Relaxed structures: Pnma SrSnO3(010) on Fm-3m Ba2MgWO6(100)

1 cell of SrSnO3(010) on 1 of Ba2MgWO6(100), with [100] along [011]; the film is strained by −0.1% and −0.1% in the plane and +0.2% along its normal. The learned potential PET-MAD placed the film on the substrate, for up to three pairs of terminations. DFT then relaxed up to 6 Å on each side of the interface, with the rest of the substrate held and the rest of the film rigid, and the same atoms of each slab alone.

The interface (10 Ba, 5 Mg, 60 O, 10 Sn, 10 Sr and 5 W atoms), relaxed in r2SCAN+rVV10:
100
Lattice="5.7104 0 0 0 5.7104 0 0 0 51.84" pbc="T T F"
O 1.333 1.329 6.674
O 4.382 1.331 6.682
Mg 2.857 2.856 6.693
O 1.334 4.377 6.68
O 4.381 4.378 6.679
W 0.002 5.709 6.855
Ba 2.858 0.002 8.635
Ba 0.002 2.855 8.637
O 0.004 5.709 8.685
O 2.855 2.853 8.777
O 1.493 1.492 10.719
O 4.216 1.49 10.72
W 2.855 2.855 10.712
O 1.493 4.217 10.719
O 4.219 4.215 10.717
Mg 5.71 5.71 10.767
O 2.855 2.855 12.648
Ba 2.855 0 12.737
Ba 0 2.855 12.737
O 0 0 12.826
W 0 0 14.756
O 1.365 1.365 14.756
O 4.346 1.365 14.756
Mg 2.855 2.855 14.756
O 1.365 4.346 14.756
O 4.346 4.346 14.756
O 0 0 16.686
Ba 2.855 0 16.775
Ba 0 2.855 16.775
O 2.855 2.855 16.864
Mg 0 0 18.794
O 1.49 1.49 18.794
O 4.22 1.49 18.794
W 2.855 2.855 18.794
O 1.49 4.22 18.794
O 4.22 4.22 18.794
O 2.855 2.864 20.722
Ba 0 2.861 20.814
Ba 2.856 5.708 20.814
O 5.708 5.688 20.901
W 0 0.013 22.807
O 1.366 1.347 22.791
O 4.365 1.369 22.792
Mg 2.855 2.846 22.883
O 1.346 4.351 22.857
O 4.349 4.365 22.857
O 5.702 0.088 24.807
O 2.833 2.73 24.911
Ba 0.011 2.866 24.86
Ba 2.865 5.705 24.858
O 4.416 4.148 26.811
O 1.547 4.448 26.818
Sn 2.827 2.865 26.933
Sn 5.684 5.697 26.988
O 4.128 1.278 27.147
O 1.248 1.564 27.151
Sr 2.723 0.003 28.964
Sr 5.571 2.844 28.965
O 2.901 3.167 28.969
O 0.039 5.377 29.001
O 4.065 1.215 30.734
O 1.209 1.633 30.725
Sn 5.702 0.004 31.009
Sn 2.845 2.842 30.998
O 4.471 4.076 31.266
O 1.622 4.481 31.259
O 5.637 0.379 33.019
O 2.759 2.472 33.018
Sr 0.145 2.883 33.018
Sr 2.996 5.673 33.019
O 4.465 4.084 34.757
O 1.609 4.473 34.766
Sn 2.845 2.851 35.044
Sn 5.7 5.707 35.044
O 4.079 1.229 35.321
O 1.226 1.618 35.332
Sr 2.693 0.029 37.069
Sr 5.546 2.824 37.069
O 2.931 3.231 37.069
O 0.051 5.325 37.069
O 4.078 1.228 38.817
O 1.228 1.616 38.806
Sn 2.845 2.852 39.093
Sn 5.7 5.707 39.094
O 4.463 4.087 39.382
O 1.609 4.473 39.371
O 5.623 0.366 41.118
O 2.758 2.482 41.117
Sr 0.154 2.876 41.092
Sr 3.009 5.684 41.09
O 4.511 4.033 42.871
O 1.656 4.524 42.874
Sn 5.69 0.005 43.15
Sn 2.834 2.841 43.149
O 4.014 1.169 43.359
O 1.159 1.677 43.367
Sr 5.513 2.941 44.992
Sr 2.659 5.618 44.991
O 2.935 3.141 45.164
O 0.073 5.415 45.165

The strained slab of Pnma SrSnO3(010) alone (30 O, 10 Sn and 10 Sr atoms), relaxed in r2SCAN+rVV10:
50
Lattice="5.7104 0 0 0 5.7104 0 0 0 32" pbc="T T F"
O 4.469 4.063 6.79
O 1.611 4.497 6.799
Sn 2.824 2.901 7.045
Sn 5.677 5.661 7.045
O 4.145 1.303 7.237
O 1.291 1.548 7.238
Sr 2.713 0.035 8.97
Sr 5.571 2.819 8.967
O 2.902 3.209 9.037
O 0.037 5.354 9.037
O 4.076 1.228 10.764
O 1.222 1.623 10.753
Sn 5.702 0.004 11.055
Sn 2.847 2.849 11.054
O 4.465 4.087 11.329
O 1.611 4.476 11.32
O 5.636 0.382 13.067
O 2.758 2.475 13.066
Sr 0.144 2.886 13.067
Sr 2.995 5.675 13.067
O 4.464 4.087 14.805
O 1.609 4.476 14.814
Sn 5.699 -0.001 15.092
Sn 2.844 2.854 15.093
O 4.078 1.231 15.369
O 1.226 1.62 15.38
Sr 2.692 0.032 17.118
Sr 5.545 2.827 17.117
O 2.931 3.234 17.117
O 0.05 5.327 17.117
O 4.077 1.231 18.865
O 1.227 1.618 18.854
Sn 5.699 0 19.143
Sn 2.844 2.854 19.142
O 4.462 4.09 19.43
O 1.609 4.476 19.419
Sr 0.153 2.878 21.14
Sr 3.008 5.686 21.139
O 5.623 0.369 21.166
O 2.757 2.485 21.166
O 4.51 4.035 22.919
O 1.655 4.527 22.922
Sn 5.689 0.008 23.198
Sn 2.834 2.844 23.198
O 4.013 1.171 23.407
O 1.158 1.68 23.416
Sr 5.512 2.943 25.041
Sr 2.658 5.621 25.039
O 2.934 3.144 25.213
O 0.072 5.418 25.213

The interface (10 Ba, 5 Mg, 60 O, 10 Sn, 10 Sr and 5 W atoms), relaxed in r2SCAN+rVV10:
100
Lattice="5.7104 0 0 0 5.7104 0 0 0 51.84" pbc="T T F"
O 5.702 5.709 6.58
Ba 2.865 0.004 6.764
Ba 0.002 2.854 6.763
O 2.856 2.852 6.792
Mg 0 0 8.624
O 1.496 1.495 8.717
O 4.215 1.493 8.719
W 2.856 2.856 8.723
O 1.496 4.214 8.716
O 4.217 4.213 8.716
O 2.856 2.855 10.655
Ba 2.857 0.002 10.751
Ba 0 2.856 10.751
O 0.001 5.708 10.843
W 0 0 12.765
O 1.365 1.365 12.765
O 4.346 1.365 12.765
Mg 2.855 2.855 12.765
O 1.365 4.346 12.765
O 4.346 4.346 12.765
O 0 0 14.695
Ba 2.855 0 14.784
Ba 0 2.855 14.784
O 2.855 2.855 14.873
Mg 0 0 16.803
O 1.49 1.49 16.803
O 4.22 1.49 16.803
W 2.855 2.855 16.803
O 1.49 4.22 16.803
O 4.22 4.22 16.803
O 2.855 2.855 18.733
Ba 2.855 0 18.822
Ba 0 2.855 18.822
O 0 0 18.911
W 5.71 0.009 20.844
O 1.365 1.366 20.825
O 4.346 1.367 20.823
Mg 2.855 2.853 20.834
O 1.362 4.349 20.858
O 4.346 4.35 20.857
O 5.708 0.049 22.771
Ba 2.854 0.008 22.862
Ba 5.708 2.86 22.862
O 2.861 2.783 22.95
O 1.494 4.216 24.784
O 4.21 4.226 24.79
W 2.852 2.882 24.86
Mg 5.696 5.706 24.916
O 1.498 1.517 24.984
O 4.204 1.508 24.986
Sr 2.76 0.003 26.815
Sr 5.659 2.886 26.817
O 2.883 3.097 26.811
O 0.092 5.42 26.867
O 4.071 1.203 28.601
O 1.23 1.673 28.615
Sn 0.032 0.006 28.837
Sn 2.887 2.836 28.89
O 4.523 4.046 29.085
O 1.692 4.493 29.099
O 5.665 0.351 30.868
O 2.807 2.468 30.896
Sr 0.181 2.874 30.87
Sr 3.042 5.671 30.876
O 4.503 4.077 32.611
O 1.648 4.466 32.62
Sn 2.884 2.845 32.898
Sn 0.028 5.7 32.897
O 4.117 1.222 33.174
O 1.265 1.611 33.186
Sr 2.732 0.022 34.923
Sr 5.584 2.818 34.922
O 2.97 3.224 34.923
O 0.089 5.318 34.923
O 4.117 1.221 36.671
O 1.266 1.609 36.66
Sn 2.883 2.845 36.947
Sn 0.028 5.7 36.948
O 4.501 4.08 37.236
O 1.648 4.467 37.225
O 5.675 0.372 38.973
O 2.797 2.465 38.973
Sr 0.184 2.876 38.973
Sr 3.034 5.666 38.973
O 4.503 4.077 40.712
O 1.648 4.466 40.72
Sn 2.884 2.841 40.99
Sn 0.032 5.701 40.989
O 4.114 1.219 41.27
O 1.258 1.616 41.286
O 2.956 3.206 43.008
O 0.079 5.338 43.008
Sr 2.748 0.026 43.066
Sr 5.599 2.814 43.07
O 4.17 1.276 44.806
O 1.318 1.543 44.797
Sn 2.855 2.885 45.003
Sn 0.008 5.654 45.005
O 4.5 4.038 45.26
O 1.671 4.52 45.252

The strained slab of Pnma SrSnO3(010) alone (30 O, 10 Sn and 10 Sr atoms), relaxed in r2SCAN+rVV10:
50
Lattice="5.7104 0 0 0 5.7104 0 0 0 32" pbc="T T F"
O 2.978 3.138 6.785
O 0.119 5.407 6.785
Sr 5.552 2.938 6.958
Sr 2.697 5.609 6.959
O 4.049 1.161 8.591
O 1.195 1.673 8.586
Sn 0.016 0 8.797
Sn 2.872 2.835 8.798
O 4.545 4.03 9.075
O 1.69 4.515 9.073
O 5.665 0.355 10.834
O 2.801 2.481 10.834
Sr 0.189 2.868 10.855
Sr 3.043 5.678 10.856
O 4.503 4.079 12.568
O 1.648 4.467 12.576
Sn 2.884 2.846 12.855
Sn 0.028 5.702 12.854
O 4.117 1.223 13.131
O 1.265 1.612 13.143
Sr 2.732 0.023 14.88
Sr 5.584 2.819 14.879
O 2.97 3.226 14.88
O 0.089 5.319 14.88
O 4.117 1.222 16.628
O 1.266 1.61 16.617
Sn 2.883 2.846 16.904
Sn 0.028 5.702 16.905
O 4.501 4.082 17.193
O 1.648 4.468 17.182
O 5.675 0.374 18.93
O 2.797 2.466 18.93
Sr 0.184 2.877 18.93
Sr 3.034 5.667 18.93
O 4.503 4.079 20.668
O 1.648 4.467 20.677
Sn 2.884 2.843 20.947
Sn 0.032 5.702 20.946
O 4.114 1.22 21.227
O 1.258 1.617 21.243
Sr 2.748 0.027 23.023
Sr 5.599 2.815 23.027
O 2.956 3.207 22.965
O 0.079 5.339 22.964
O 4.17 1.277 24.763
O 1.318 1.544 24.753
Sn 2.855 2.887 24.96
Sn 0.008 5.656 24.962
O 4.5 4.039 25.217
O 1.671 4.521 25.209

The interface (10 Ba, 5 Mg, 60 O, 10 Sn, 10 Sr and 5 W atoms), relaxed in r2SCAN+rVV10:
100
Lattice="5.7104 0 0 0 5.7104 0 0 0 51.84" pbc="T T F"
O 5.702 5.709 6.512
Ba 2.865 0.004 6.696
Ba 0.002 2.854 6.695
O 2.856 2.852 6.724
Mg 0 0 8.556
O 1.496 1.495 8.65
O 1.496 4.214 8.649
O 4.217 4.213 8.648
O 4.215 1.493 8.652
W 2.856 2.856 8.655
O 2.856 2.855 10.587
Ba 2.857 0.002 10.683
Ba 0 2.856 10.683
O 0.001 5.708 10.775
W 0 0 12.697
O 1.365 1.365 12.697
O 4.346 1.365 12.697
Mg 2.855 2.855 12.697
O 1.365 4.346 12.697
O 4.346 4.346 12.697
O 0 0 14.627
Ba 2.855 0 14.716
Ba 0 2.855 14.716
O 2.855 2.855 14.805
Mg 0 0 16.735
O 1.49 1.49 16.735
O 4.22 1.49 16.735
W 2.855 2.855 16.735
O 1.49 4.22 16.735
O 4.22 4.22 16.735
O 2.855 2.855 18.665
O 0 0 18.843
Ba 2.855 0 18.754
Ba 0 2.855 18.754
Mg 2.855 2.856 20.748
W 0 0 20.776
O 1.364 1.365 20.79
O 4.348 1.361 20.756
O 1.362 4.35 20.757
O 4.347 4.346 20.79
O 5.71 0.001 22.709
Ba 2.856 0.001 22.814
Ba -0.001 2.856 22.811
O 2.856 2.856 22.841
O 4.189 1.535 24.624
O 1.52 4.179 24.619
W 2.854 2.856 24.73
Mg 0.003 5.709 24.833
O 1.501 1.48 25.002
O 4.206 4.236 25.002
O 2.848 2.862 26.763
O 0.003 5.707 26.958
Sn 4.287 4.3 27.149
Sn 1.403 1.431 27.153
O 5.689 2.844 27.341
O 2.842 0.003 27.466
Sr 4.222 1.469 29.093
Sr 1.392 4.29 29.115
O 1.614 1.748 29.157
O 4.183 4.024 29.159
O 5.533 0.224 30.838
O 2.642 5.493 30.983
Sn 1.467 1.432 31.173
Sn 4.303 4.318 31.173
O 3.091 2.664 31.45
O 0.228 3.078 31.378
O 1.366 1.07 33.188
Sr 4.463 1.481 33.188
Sr 1.603 4.27 33.188
O 4.244 4.687 33.188
O 3.073 2.682 34.926
O 0.217 3.071 34.935
Sn 1.453 1.449 35.214
Sn 4.308 4.305 35.213
O 5.544 0.215 35.502
O 2.687 5.537 35.49
Sr 4.153 1.422 37.238
O 1.539 1.829 37.239
O 4.369 3.922 37.238
Sr 1.301 4.337 37.239
O 5.546 0.213 38.975
O 2.686 5.536 38.986
Sn 1.452 1.449 39.263
Sn 4.308 4.305 39.264
O 0.217 3.071 39.541
O 3.07 2.685 39.551
O 1.366 1.08 41.287
Sr 4.472 1.473 41.261
Sr 1.617 4.281 41.26
O 4.231 4.674 41.287
O 3.119 2.63 43.04
O 0.263 3.121 43.044
Sn 1.442 1.439 43.319
Sn 4.298 4.313 43.319
O 5.477 0.275 43.537
O 2.621 5.477 43.528
Sr 4.121 1.538 45.162
Sr 1.266 4.216 45.16
O 1.542 1.739 45.334
O 4.391 4.013 45.334
